Relaxed point defects in MgSi2B12 (Pnma)

Each is one defect in a periodic cell, named by the atoms that it adds and removes. Nearby atoms may have rearranged, and its site needn't be the most stable one. Unless it was free, the lattice is the bulk crystal's, which may come from another functional.

One B vacancy (B95Mg8Si16, charge -3), loosely relaxed in r2SCAN:
119
Lattice="0 6.1125 -8.3769 0 -6.1125 -8.3769 -11.0027 0 0" pbc="T T T"
B -7.387 -0.104 -16.52
B -1.858 0.096 -16.474
B -3.186 0.584 -15.354
B -8.693 -0.536 -15.333
B -3.223 -0.543 -13.971
B -8.633 0.586 -13.939
Mg -5.655 1.525 -13.881
B -1.694 -1.521 -13.82
Si -6.409 -1.491 -13.652
Si -0.925 1.528 -13.421
B -4.431 -1.522 -13.045
B -9.891 1.529 -13.024
B -1.91 -0.097 -12.83
B -7.364 0.142 -12.801
B -9.098 -3.159 -12.299
B -3.63 -2.964 -12.296
B -3.64 -0.087 -12.291
B -9.087 0.108 -12.316
B -9.087 2.95 -12.315
B -3.64 3.142 -12.293
B -1.1 -1.522 -12.119
B -6.585 1.529 -11.914
Si -10.064 -1.513 -11.714
Si -4.597 1.529 -11.479
B -3.863 -1.531 -11.277
B -9.337 1.529 -11.308
B -7.785 -3.599 -11.168
B -2.32 -2.501 -11.186
Mg -6.28 -1.314 -11.23
B -2.333 -0.56 -11.178
B -2.332 3.617 -11.181
B -7.812 0.547 -11.137
B -7.812 2.511 -11.136
B -2.235 -3.622 -9.786
B -7.847 -2.47 -9.782
B -7.873 -0.544 -9.751
B -2.272 0.556 -9.768
B -2.271 2.499 -9.767
B -7.874 3.597 -9.751
B -3.73 -4.585 -9.672
Mg -0.769 -1.557 -9.714
B -9.389 -1.521 -9.66
B -9.389 4.576 -9.659
Mg -0.768 4.607 -9.715
B -3.786 1.528 -9.649
Si -10.077 -4.586 -9.458
Si -10.101 1.527 -9.477
Si -4.561 -1.536 -9.244
Si -4.564 4.591 -9.248
B -1.028 -4.586 -8.847
B -6.615 -1.516 -8.841
B -1.054 1.528 -8.843
B -6.615 4.571 -8.838
B -3.567 -3.17 -8.657
B -9.121 -2.959 -8.65
B -9.155 -0.091 -8.631
B -3.589 0.104 -8.64
B -3.589 2.952 -8.64
B -9.155 3.146 -8.632
B -1.857 -3.154 -8.096
B -7.386 -2.953 -8.146
B -7.407 -0.108 -8.106
B -1.85 0.089 -8.096
B -1.849 2.968 -8.095
B -7.408 3.164 -8.104
B -4.377 -4.585 -8.011
B -9.926 -1.541 -7.881
B -4.384 1.529 -7.93
B -9.927 4.596 -7.88
Si -6.347 -4.584 -7.809
Si -6.433 1.528 -7.521
Si -0.889 -1.539 -7.268
Si -0.889 4.596 -7.265
B -1.619 -4.585 -7.081
B -7.185 -1.537 -7.123
B -1.618 1.529 -7.079
B -7.186 4.593 -7.12
Mg -10.141 -4.581 -6.994
B -3.185 -3.64 -6.975
B -8.693 -2.519 -6.959
B -8.71 -0.569 -6.971
B -3.154 0.556 -6.987
Mg -10.205 1.53 -7.042
B -3.154 2.503 -6.986
B -8.713 3.625 -6.971
B -8.633 -3.642 -5.56
B -3.222 -2.515 -5.596
B -3.21 -0.569 -5.584
B -8.657 0.549 -5.572
B -8.658 2.504 -5.57
B -3.209 3.624 -5.585
B -7.127 1.527 -5.476
Mg -4.729 1.524 -5.522
B -1.694 -1.536 -5.445
Si -6.408 -1.567 -5.282
Si -0.921 1.528 -5.042
B -4.432 -1.535 -4.669
B -9.887 1.527 -4.636
B -1.911 -2.96 -4.456
B -1.894 -0.108 -4.453
B -7.354 0.08 -4.462
B -7.354 2.973 -4.461
B -1.894 3.164 -4.453
B -7.363 -3.197 -4.424
B -3.63 -0.092 -3.918
B -9.099 0.101 -3.924
B -1.101 -1.535 -3.744
B -6.566 1.526 -3.701
Si -10.067 -1.544 -3.333
Si -4.59 1.529 -3.09
Mg -6.281 -1.738 -2.85
B -3.863 -1.526 -2.901
B -9.302 1.527 -2.926
B -2.321 -0.554 -2.808
B -7.784 0.54 -2.793
B -7.846 -0.589 -1.403
B -2.236 0.562 -1.41
B -9.121 -0.098 -0.271
B -3.567 0.111 -0.28

One interstitial Si atom (B96Mg8Si17, charge +2), loosely relaxed in r2SCAN:
121
Lattice="0 6.1125 -8.3769 0 -6.1125 -8.3769 -11.0027 0 0" pbc="T T T"
B -7.401 -0.119 -16.516
B -1.881 0.104 -16.476
B -8.685 -0.609 -15.378
B -3.184 0.563 -15.369
Mg -10.447 0.914 -15.443
B -3.222 -0.543 -13.961
B -8.651 0.523 -13.983
B -7.105 1.492 -13.881
Mg -4.731 1.506 -13.906
B -1.698 -1.507 -13.807
Si -6.4 -1.544 -13.68
Si -0.972 1.558 -13.46
B -4.443 -1.516 -13.048
B -9.876 1.472 -13.034
B -7.361 0.066 -12.853
B -1.926 -0.094 -12.802
B -9.119 -3.169 -12.321
B -3.646 -2.95 -12.292
B -3.654 -0.076 -12.287
B -9.09 0.067 -12.312
B -9.054 2.901 -12.313
B -3.679 3.159 -12.293
B -1.118 -1.513 -12.107
B -6.566 1.508 -12.1
Si -10.087 -1.541 -11.721
Si -4.62 1.534 -11.459
B -3.892 -1.517 -11.272
B -9.317 1.497 -11.316
B -7.814 -3.625 -11.176
B -2.355 -2.486 -11.174
Mg -6.283 -1.581 -11.238
B -2.363 -0.539 -11.167
B -7.781 0.54 -11.18
B -7.769 2.475 -11.172
B -2.373 3.626 -11.181
B -2.306 -3.605 -9.778
B -7.866 -2.511 -9.774
B -7.844 -0.565 -9.782
B -2.313 0.577 -9.778
B -2.306 2.506 -9.782
B -7.843 3.595 -9.788
B -9.387 -1.526 -9.695
Mg -0.785 -1.512 -9.736
B -9.373 4.557 -9.671
Mg -0.831 4.583 -9.708
B -3.831 -4.572 -9.633
B -3.834 1.546 -9.632
Si -10.113 -4.561 -9.464
Si -10.126 1.52 -9.5
Si -4.588 -1.513 -9.229
Si -4.581 4.593 -9.234
B -1.084 -4.567 -8.858
B -1.083 1.538 -8.867
B -6.612 4.573 -8.852
B -6.621 -1.533 -8.842
B -9.167 -2.966 -8.656
B -9.148 -0.087 -8.679
B -9.147 3.128 -8.672
B -3.621 -3.146 -8.641
B -3.625 0.124 -8.636
B -3.614 2.97 -8.641
B -1.892 -3.133 -8.105
B -7.415 -2.961 -8.127
B -7.406 -0.104 -8.136
B -1.896 0.119 -8.116
B -1.88 2.971 -8.112
B -7.408 3.142 -8.141
B -4.414 -4.576 -7.929
B -9.958 -1.508 -7.939
B -4.411 1.551 -7.926
B -9.943 4.568 -7.909
Si -6.441 -4.594 -7.55
Si -6.437 1.524 -7.536
Si -0.96 -1.496 -7.303
Si -0.923 4.572 -7.26
B -1.675 -4.561 -7.092
B -7.198 -1.525 -7.135
Mg -10.245 1.536 -7.053
B -1.639 1.544 -7.087
B -7.182 4.56 -7.144
B -3.198 -3.591 -6.992
B -8.728 -2.477 -7.01
B -8.72 -0.543 -7.002
B -3.186 0.587 -6.99
B -3.172 2.524 -6.99
B -8.716 3.597 -6.998
B -8.61 -3.691 -5.611
B -3.266 -2.479 -5.596
B -3.276 -0.518 -5.584
B -8.673 0.561 -5.597
B -8.672 2.491 -5.592
B -3.218 3.637 -5.589
Si -10.465 -2.561 -5.465
B -1.792 -1.475 -5.461
B -7.135 1.523 -5.496
Mg -4.74 1.579 -5.524
Si -6.416 -1.527 -5.307
Si -0.949 1.548 -5.047
B -4.472 -1.512 -4.661
B -9.915 1.527 -4.657
B -7.34 -3.166 -4.477
B -1.958 -2.911 -4.457
B -1.942 -0.068 -4.454
B -7.379 0.087 -4.478
B -7.381 2.957 -4.474
B -1.911 3.177 -4.444
B -9.103 0.111 -3.952
B -3.674 -0.069 -3.91
B -1.163 -1.499 -3.749
B -6.585 1.526 -3.716
Si -10.083 -1.489 -3.334
Si -4.625 1.544 -3.085
Mg -6.271 -1.467 -2.864
B -3.903 -1.511 -2.894
B -9.338 1.521 -2.939
B -2.37 -0.531 -2.797
B -7.804 0.56 -2.806
B -7.85 -0.567 -1.411
B -2.306 0.577 -1.397
B -9.133 -0.107 -0.311
B -3.621 0.113 -0.264

One interstitial Si atom (B96Mg8Si17, charge +4), loosely relaxed in r2SCAN:
121
Lattice="0 6.1125 -8.3769 0 -6.1125 -8.3769 -11.0027 0 0" pbc="T T T"
B -7.394 -0.134 -16.495
B -1.886 0.073 -16.511
Si -10.615 0.506 -15.542
B -8.687 -0.643 -15.37
B -3.154 0.515 -15.373
B -3.215 -0.592 -13.977
B -8.731 0.591 -14.012
B -7.151 1.524 -13.917
Mg -4.748 1.462 -13.921
B -1.711 -1.568 -13.797
Si -6.404 -1.564 -13.683
Si -0.897 1.464 -13.418
B -4.443 -1.553 -13.057
B -9.908 1.512 -13.06
B -7.392 0.066 -12.901
B -1.91 -0.135 -12.835
B -9.12 0.081 -12.358
B -9.113 -3.207 -12.305
B -3.648 -2.994 -12.299
B -3.646 -0.111 -12.308
B -9.104 2.933 -12.333
B -3.64 3.109 -12.328
B -1.113 -1.558 -12.124
B -6.584 1.502 -12.136
Si -10.075 -1.558 -11.753
Si -4.619 1.506 -11.482
B -3.878 -1.548 -11.287
B -9.328 1.503 -11.347
B -7.796 -3.656 -11.17
B -2.346 -2.521 -11.188
Mg -6.269 -1.544 -11.246
B -2.352 -0.571 -11.191
B -7.805 0.538 -11.222
B -7.795 2.47 -11.202
B -2.341 3.56 -11.214
B -2.293 -3.638 -9.807
B -7.842 -2.522 -9.8
Mg -0.755 -1.493 -9.795
B -7.846 -0.57 -9.812
B -2.296 0.545 -9.8
B -2.298 2.46 -9.805
B -7.843 3.572 -9.786
B -3.81 -4.613 -9.654
B -9.371 -1.548 -9.72
Mg -0.884 4.507 -9.7
B -3.831 1.506 -9.649
B -9.376 4.54 -9.634
Si -10.111 1.496 -9.522
Si -10.101 -4.55 -9.37
Si -4.571 -1.548 -9.254
Si -4.578 4.561 -9.257
B -1.08 -4.601 -8.874
B -6.599 -1.541 -8.867
B -1.059 1.51 -8.882
B -6.61 4.558 -8.846
B -3.598 -3.181 -8.658
B -9.123 -2.971 -8.674
B -9.143 -0.106 -8.696
B -3.606 2.936 -8.65
B -9.125 3.083 -8.67
B -3.595 0.094 -8.645
B -7.388 -2.969 -8.156
B -7.389 -0.114 -8.166
B -1.88 -3.178 -8.135
B -1.875 0.09 -8.13
B -1.894 2.91 -8.133
B -7.396 3.12 -8.132
B -9.934 -1.549 -7.959
B -4.393 -4.61 -7.933
B -4.398 1.51 -7.93
B -9.914 4.501 -7.901
Si -6.432 -4.601 -7.549
Si -6.426 1.499 -7.538
Si -0.96 -1.55 -7.361
B -7.164 -1.537 -7.164
Si -0.89 4.562 -7.216
B -1.64 -4.589 -7.146
Mg -10.226 1.55 -7.072
B -1.612 1.512 -7.091
B -7.162 4.529 -7.132
B -3.176 -3.624 -7.003
B -8.681 -2.516 -7.046
B -8.684 -0.568 -7.044
B -3.159 0.544 -6.999
B -3.161 2.49 -6.993
B -8.701 3.558 -6.979
B -8.684 -3.623 -5.639
B -3.209 -2.522 -5.622
Mg -10.183 -1.647 -5.552
B -3.202 -0.575 -5.61
B -8.663 0.519 -5.587
B -8.668 2.449 -5.578
B -3.223 3.591 -5.597
B -1.684 -1.545 -5.464
B -7.125 1.483 -5.487
Mg -4.726 1.525 -5.529
Si -6.38 -1.554 -5.331
Si -0.934 1.513 -5.05
B -4.422 -1.553 -4.701
B -9.911 1.493 -4.646
B -7.365 -3.166 -4.502
B -1.904 -2.975 -4.492
B -1.897 -0.121 -4.462
B -7.357 0.049 -4.468
B -7.373 2.924 -4.467
B -1.917 3.128 -4.449
B -3.633 -0.12 -3.937
B -9.107 0.062 -3.928
B -1.098 -1.56 -3.741
B -6.571 1.489 -3.715
Si -10.057 -1.558 -3.171
Si -4.61 1.493 -3.098
Mg -6.263 -1.577 -2.89
B -3.868 -1.564 -2.924
B -9.313 1.473 -2.928
B -2.338 -0.581 -2.824
B -7.784 0.516 -2.793
B -7.834 -0.584 -1.401
B -2.285 0.526 -1.428
B -9.112 -0.149 -0.261
B -3.606 0.075 -0.281

One interstitial Si atom (B96Mg8Si17, charge -2), loosely relaxed in r2SCAN:
121
Lattice="0 6.1125 -8.3769 0 -6.1125 -8.3769 -11.0027 0 0" pbc="T T T"
B -7.368 -0.103 -16.526
B -1.865 0.096 -16.479
B -8.672 -0.554 -15.396
B -3.153 0.557 -15.351
B -8.584 0.563 -14.048
B -3.215 -0.567 -13.936
B -7.045 1.527 -13.907
Mg -4.681 1.526 -13.887
B -1.689 -1.532 -13.799
Si -6.371 -1.547 -13.684
Si -0.914 1.527 -13.377
B -9.798 1.526 -13.134
B -4.434 -1.528 -13.012
B -7.312 0.088 -12.906
B -1.911 -0.114 -12.806
B -9.019 0.085 -12.419
B -9.02 2.968 -12.416
B -9.099 -3.154 -12.3
B -3.631 -0.086 -12.255
B -3.63 3.14 -12.257
B -3.646 -2.96 -12.249
B -1.114 -1.526 -12.077
B -6.531 1.527 -12.125
Si -10.055 -1.502 -11.742
B -9.225 1.526 -11.481
Si -4.599 1.528 -11.436
B -7.779 -3.618 -11.176
Mg -6.263 -1.494 -11.24
B -3.883 -1.534 -11.239
B -7.77 0.558 -11.225
B -7.771 2.496 -11.223
B -2.326 -2.48 -11.11
B -2.378 -0.573 -11.125
B -2.376 3.627 -11.127
Si -0.119 1.518 -11.021
B -2.289 -3.611 -9.762
B -7.815 -2.504 -9.784
Mg -0.533 -0.831 -9.758
B -7.828 -0.552 -9.789
B -7.829 3.603 -9.792
Mg -0.527 3.866 -9.763
B -9.332 -1.536 -9.699
B -2.366 0.59 -9.699
B -2.364 2.461 -9.698
B -9.333 4.588 -9.699
B -3.804 -4.585 -9.607
B -3.873 1.527 -9.565
Si -10.108 -4.586 -9.476
Si -4.569 -1.534 -9.209
Si -10.089 1.517 -9.162
Si -4.568 4.588 -9.209
B -1.076 -4.585 -8.854
B -6.59 -1.523 -8.846
B -6.59 4.576 -8.849
B -9.121 -2.97 -8.679
B -3.592 -3.162 -8.62
B -9.104 -0.119 -8.631
B -3.652 0.104 -8.575
B -1.082 1.527 -8.597
B -3.653 2.949 -8.574
B -9.105 3.17 -8.634
B -1.863 -3.151 -8.1
B -7.368 -2.954 -8.147
B -7.393 -0.111 -8.124
B -7.391 3.165 -8.126
B -1.927 0.102 -7.998
B -1.928 2.952 -7.997
B -4.38 -4.585 -7.913
B -9.919 -1.541 -7.906
B -9.919 4.598 -7.906
B -4.459 1.527 -7.849
Si -6.393 -4.585 -7.555
Si -6.46 1.527 -7.508
Si -0.917 -1.552 -7.307
Si -0.92 4.612 -7.308
B -1.625 -4.585 -7.086
B -7.157 -1.537 -7.145
B -7.154 4.593 -7.146
Mg -10.267 -4.572 -7.048
B -3.152 -3.612 -6.973
B -8.674 -2.5 -7.019
B -8.689 -0.586 -6.979
B -8.683 3.65 -6.981
B -3.248 0.551 -6.91
B -1.758 1.527 -6.939
B -3.249 2.504 -6.91
Mg -10.384 1.666 -6.815
B -8.585 -3.621 -5.669
B -3.214 -2.492 -5.561
B -8.666 0.546 -5.586
B -8.653 2.515 -5.572
B -3.24 -0.565 -5.532
B -7.145 1.528 -5.488
Mg -4.776 1.524 -5.47
B -3.24 3.618 -5.534
B -1.687 -1.528 -5.423
Si -6.373 -1.511 -5.307
Si -0.994 1.524 -4.933
B -4.433 -1.53 -4.636
B -9.898 1.53 -4.614
B -7.313 -3.146 -4.527
B -7.364 0.089 -4.472
B -7.358 2.968 -4.465
B -1.91 -2.946 -4.43
B -1.918 -0.128 -4.391
B -1.92 3.178 -4.391
B -3.644 -0.098 -3.872
B -9.102 0.099 -3.931
B -1.113 -1.535 -3.7
B -6.568 1.526 -3.713
Si -10.054 -1.554 -3.37
Si -4.603 1.527 -3.053
Mg -6.264 -1.553 -2.867
B -3.883 -1.525 -2.862
B -9.305 1.528 -2.928
B -7.78 0.559 -2.805
B -2.326 -0.578 -2.731
B -7.817 -0.558 -1.408
B -2.29 0.552 -1.387
B -9.123 -0.088 -0.303
B -3.593 0.103 -0.244

One interstitial Si atom (B96Mg8Si17, charge -4), loosely relaxed in r2SCAN:
121
Lattice="0 6.1125 -8.3769 0 -6.1125 -8.3769 -11.0027 0 0" pbc="T T T"
B -7.367 -0.108 -16.514
B -1.834 0.098 -16.5
B -3.159 0.535 -15.386
Mg -10.371 0.995 -15.374
B -8.615 -0.604 -15.324
B -3.186 -0.569 -13.962
B -8.611 0.464 -13.918
B -7.12 1.493 -13.892
Mg -4.74 1.474 -13.916
B -1.658 -1.528 -13.831
Si -6.344 -1.529 -13.662
Si -0.928 1.526 -13.432
B -4.395 -1.528 -13.03
B -9.881 1.426 -12.999
B -1.875 -0.101 -12.817
B -7.318 0.077 -12.822
B -9.105 2.906 -12.405
B -9.053 -3.134 -12.257
B -3.604 -2.964 -12.29
B -3.604 -0.092 -12.288
B -9.052 0.078 -12.259
B -3.671 3.14 -12.296
B -1.055 -1.527 -12.104
B -6.563 1.555 -12.105
Si -9.988 -1.527 -11.658
Si -4.605 1.529 -11.466
B -3.82 -1.528 -11.278
B -9.312 1.54 -11.319
B -7.753 -3.655 -11.164
B -2.295 -2.494 -11.17
Mg -6.262 -1.527 -11.232
B -2.296 -0.561 -11.167
B -7.75 0.598 -11.165
B -7.808 2.532 -11.229
B -2.337 3.622 -11.209
Mg -0.524 4.586 -10.031
B -2.265 -3.635 -9.779
B -7.755 -2.575 -9.777
B -7.753 -0.487 -9.779
B -2.265 0.576 -9.78
B -2.257 2.495 -9.797
B -7.87 3.639 -9.795
Mg -0.606 -1.545 -9.668
B -3.798 -4.596 -9.646
B -9.267 -1.53 -9.645
B -3.797 1.539 -9.646
B -9.399 4.585 -9.588
Si -10.039 -4.561 -9.452
Si -10.037 1.501 -9.451
Si -4.487 -1.529 -9.296
Si -4.562 4.584 -9.275
B -6.454 -1.528 -8.975
B -1.039 -4.58 -8.863
B -1.037 1.521 -8.863
B -6.593 4.584 -8.87
B -3.577 -3.175 -8.651
B -9.082 -2.988 -8.666
B -9.074 -0.068 -8.669
B -3.576 0.118 -8.651
B -3.579 2.969 -8.662
B -9.091 3.155 -8.629
B -7.217 -2.94 -8.19
B -7.218 -0.114 -8.193
B -1.863 -3.157 -8.1
B -1.861 0.1 -8.102
B -1.833 2.957 -8.122
B -7.367 3.165 -8.139
B -4.385 -4.618 -7.949
B -4.384 1.562 -7.949
B -9.856 4.585 -7.842
Si -6.411 -4.599 -7.553
Si -6.411 1.542 -7.555
Si -8.607 -1.523 -7.303
B -6.722 -1.527 -7.294
Si -0.885 4.584 -7.33
Si -0.989 -1.527 -7.245
B -1.644 -4.583 -7.076
B -1.643 1.526 -7.075
B -7.106 4.584 -7.142
B -3.197 -3.645 -7
B -3.196 0.591 -7.001
Mg -10.371 2.063 -6.997
B -3.158 2.522 -7.008
B -9.59 -3.06 -6.882
B -9.599 0.008 -6.879
B -8.616 3.661 -6.949
B -10.27 -1.531 -6.288
B -8.716 -3.838 -5.665
B -8.715 0.78 -5.665
B -3.322 -2.524 -5.596
B -3.323 -0.534 -5.594
B -3.185 3.625 -5.587
B -1.876 -1.529 -5.516
B -7.121 1.565 -5.516
Mg -4.739 1.575 -5.538
B -8.612 2.591 -5.54
Si -6.414 -1.527 -5.373
Si -0.93 1.528 -5.053
B -7.395 -3.163 -4.559
B -4.495 -1.529 -4.631
B -7.395 0.107 -4.56
B -9.882 1.632 -4.622
B -1.965 -2.955 -4.502
B -1.965 -0.104 -4.501
B -7.319 2.98 -4.444
B -1.874 3.158 -4.442
Si -10.156 -1.526 -4.238
B -9.104 0.151 -4.03
B -1.174 -1.529 -3.869
B -3.672 -0.086 -3.917
B -6.563 1.502 -3.728
Si -4.604 1.528 -3.093
Mg -6.332 -1.526 -2.919
B -3.888 -1.529 -2.901
B -7.807 0.526 -2.854
B -9.313 1.515 -2.943
B -2.338 -0.567 -2.83
B -7.869 -0.584 -1.416
B -2.26 0.559 -1.422
B -9.09 -0.098 -0.25
B -3.58 0.087 -0.286

One interstitial Si atom (B96Mg8Si17, charge +3, atomic moments summing to 0.6 μB), loosely relaxed in r2SCAN:
121
Lattice="0 6.1125 -8.3769 0 -6.1125 -8.3769 -11.0027 0 0" pbc="T T T"
B -7.381 -0.144 -16.502
B -1.895 0.083 -16.498
Si -10.596 0.558 -15.513
B -8.662 -0.647 -15.373
B -3.176 0.525 -15.375
B -3.219 -0.587 -13.976
B -8.707 0.568 -14.015
B -7.146 1.514 -13.912
Mg -4.748 1.469 -13.917
B -1.707 -1.559 -13.805
Si -6.401 -1.568 -13.68
Si -0.92 1.486 -13.433
B -4.441 -1.552 -13.056
B -9.91 1.508 -13.068
B -7.385 0.064 -12.894
B -1.911 -0.128 -12.835
B -9.119 0.08 -12.36
B -9.115 -3.21 -12.31
B -3.647 -2.99 -12.301
B -3.645 -0.109 -12.306
B -9.105 2.928 -12.334
B -3.644 3.119 -12.319
B -1.114 -1.553 -12.125
B -6.582 1.5 -12.129
Si -10.074 -1.56 -11.762
Si -4.616 1.506 -11.481
B -9.331 1.501 -11.352
Mg -6.273 -1.548 -11.253
B -3.88 -1.546 -11.286
B -7.8 -3.663 -11.176
B -2.348 -2.519 -11.188
B -2.351 -0.57 -11.19
B -7.805 0.537 -11.219
B -7.792 2.465 -11.203
B -2.343 3.571 -11.206
B -2.299 -3.637 -9.799
B -7.844 -2.527 -9.805
Mg -0.759 -1.513 -9.793
B -7.847 -0.574 -9.813
B -2.296 0.547 -9.798
B -2.293 2.468 -9.799
B -7.828 3.56 -9.787
B -3.822 -4.608 -9.651
B -9.373 -1.554 -9.724
Mg -0.878 4.533 -9.691
B -3.824 1.511 -9.648
B -9.359 4.533 -9.634
Si -10.112 1.495 -9.52
Si -10.099 -4.573 -9.37
Si -4.571 -1.543 -9.253
Si -4.571 4.559 -9.258
B -1.089 -4.599 -8.861
B -6.603 -1.548 -8.872
B -1.061 1.513 -8.881
B -6.597 4.545 -8.852
B -3.612 -3.18 -8.656
B -9.126 -2.982 -8.683
B -9.145 -0.112 -8.698
B -3.603 2.938 -8.65
B -9.115 3.08 -8.672
B -3.599 0.093 -8.648
B -7.391 -2.977 -8.162
B -7.389 -0.121 -8.168
B -1.889 -3.175 -8.126
B -1.873 0.094 -8.129
B -1.88 2.928 -8.126
B -7.383 3.111 -8.137
B -9.936 -1.558 -7.962
B -4.408 -4.608 -7.938
B -4.392 1.512 -7.931
B -9.9 4.506 -7.905
Si -6.435 -4.607 -7.554
Si -6.42 1.49 -7.538
Si -0.967 -1.548 -7.362
B -7.166 -1.545 -7.169
Si -0.884 4.576 -7.23
B -1.668 -4.584 -7.115
B -8.681 -2.526 -7.051
B -1.616 1.516 -7.095
Mg -10.23 1.566 -7.075
B -7.149 4.522 -7.139
B -3.191 -3.622 -7.003
B -8.686 -0.574 -7.047
B -3.157 0.548 -7
B -3.159 2.493 -6.996
B -8.689 3.557 -6.986
B -8.68 -3.633 -5.639
B -3.215 -2.518 -5.613
Mg -10.193 -1.673 -5.555
B -3.205 -0.57 -5.606
B -8.666 0.513 -5.592
B -8.666 2.445 -5.584
B -3.219 3.595 -5.597
B -1.692 -1.544 -5.458
B -7.127 1.477 -5.492
Mg -4.724 1.53 -5.533
Si -6.383 -1.556 -5.333
Si -0.935 1.515 -5.052
B -4.424 -1.547 -4.696
B -9.911 1.489 -4.65
B -7.364 -3.171 -4.503
B -1.907 -2.975 -4.478
B -1.898 -0.116 -4.46
B -7.36 0.042 -4.474
B -7.374 2.918 -4.472
B -1.913 3.133 -4.451
B -3.636 -0.111 -3.933
B -9.109 0.057 -3.934
B -1.103 -1.554 -3.737
B -6.574 1.483 -3.721
Si -10.06 -1.559 -3.158
Si -4.612 1.499 -3.097
Mg -6.259 -1.583 -2.889
B -3.868 -1.554 -2.92
B -9.323 1.468 -2.927
B -2.34 -0.571 -2.819
B -7.786 0.511 -2.8
B -7.822 -0.595 -1.404
B -2.296 0.539 -1.42
B -9.096 -0.155 -0.269
B -3.617 0.079 -0.279

One interstitial Si atom (B96Mg8Si17, charge +1, atomic moments summing to 0.5 μB), loosely relaxed in r2SCAN:
121
Lattice="0 6.1125 -8.3769 0 -6.1125 -8.3769 -11.0027 0 0" pbc="T T T"
B -7.412 -0.112 -16.507
B -1.886 0.09 -16.484
B -8.708 -0.583 -15.363
B -3.185 0.551 -15.372
B -3.228 -0.558 -13.963
B -8.657 0.528 -13.965
B -7.107 1.5 -13.865
Mg -4.725 1.506 -13.902
B -1.704 -1.517 -13.816
Si -6.403 -1.542 -13.679
Si -0.951 1.536 -13.446
B -4.447 -1.529 -13.05
B -9.893 1.468 -13.015
B -1.928 -0.096 -12.814
B -7.358 0.069 -12.844
B -9.119 -3.17 -12.317
B -3.651 -2.963 -12.296
B -3.657 -0.091 -12.292
B -9.086 0.071 -12.3
B -9.078 2.914 -12.299
B -3.673 3.15 -12.295
B -1.124 -1.523 -12.116
B -6.565 1.511 -12.082
Si -10.089 -1.542 -11.723
Si -4.616 1.525 -11.463
B -3.892 -1.53 -11.276
B -9.317 1.497 -11.313
B -7.81 -3.625 -11.175
B -2.359 -2.501 -11.182
Mg -6.282 -1.561 -11.24
B -2.364 -0.55 -11.175
B -7.775 0.539 -11.174
B -7.785 2.477 -11.164
B -2.372 3.619 -11.181
B -2.313 -3.619 -9.781
B -7.858 -2.511 -9.776
Mg -0.789 -1.529 -9.753
B -7.837 -0.565 -9.779
B -2.313 0.568 -9.782
B -2.306 2.5 -9.781
B -7.86 3.604 -9.777
B -9.386 -1.528 -9.694
B -9.399 4.574 -9.657
Mg -0.807 4.578 -9.714
B -3.839 -4.584 -9.635
B -3.831 1.538 -9.635
Si -10.124 -4.581 -9.487
Si -10.124 1.523 -9.493
Si -4.584 -1.524 -9.236
Si -4.59 4.584 -9.238
B -1.089 -4.584 -8.862
B -1.085 1.53 -8.866
B -6.615 -1.531 -8.841
B -6.624 4.577 -8.845
B -9.16 -2.972 -8.663
B -9.143 -0.086 -8.673
B -9.155 3.139 -8.659
B -3.624 -3.16 -8.642
B -3.625 0.116 -8.64
B -3.614 2.962 -8.643
B -1.896 -3.154 -8.114
B -7.408 -2.961 -8.126
B -7.398 -0.1 -8.14
B -1.896 0.109 -8.119
B -1.875 2.969 -8.108
B -7.416 3.152 -8.131
B -4.416 -4.586 -7.931
B -9.95 -1.511 -7.944
B -4.411 1.543 -7.93
B -9.949 4.579 -7.894
Si -6.44 -4.594 -7.535
Si -6.438 1.531 -7.534
Si -0.973 -1.522 -7.31
Si -0.915 4.586 -7.269
Mg -10.306 -4.805 -7.055
B -1.661 -4.59 -7.089
B -7.19 -1.521 -7.135
B -1.642 1.533 -7.09
B -7.194 4.573 -7.136
B -3.189 -3.609 -6.993
B -8.706 -2.48 -7.013
B -8.711 -0.536 -7.001
B -3.187 0.575 -6.994
Mg -10.245 1.562 -7.049
B -3.173 2.513 -6.993
B -8.721 3.61 -6.987
B -8.618 -3.681 -5.585
B -3.259 -2.494 -5.596
Si -10.459 -2.398 -5.624
B -3.272 -0.531 -5.585
B -8.67 0.565 -5.595
B -8.671 2.496 -5.586
B -3.223 3.625 -5.592
B -1.787 -1.492 -5.454
B -7.135 1.526 -5.491
Mg -4.739 1.569 -5.526
Si -6.417 -1.53 -5.296
Si -0.949 1.534 -5.047
B -4.47 -1.522 -4.664
B -9.911 1.523 -4.656
B -7.348 -3.165 -4.467
B -1.945 -2.935 -4.458
B -1.941 -0.083 -4.45
B -7.379 0.088 -4.475
B -7.379 2.961 -4.469
B -1.914 3.165 -4.452
B -3.675 -0.08 -3.912
B -9.104 0.104 -3.947
B -1.157 -1.513 -3.741
B -6.585 1.525 -3.714
Si -10.085 -1.513 -3.361
Si -4.628 1.534 -3.089
Mg -6.296 -1.507 -2.86
B -3.911 -1.522 -2.9
B -9.332 1.519 -2.945
B -2.374 -0.548 -2.796
B -7.806 0.558 -2.801
B -7.863 -0.565 -1.401
B -2.312 0.563 -1.401
B -9.15 -0.099 -0.285
B -3.626 0.104 -0.267
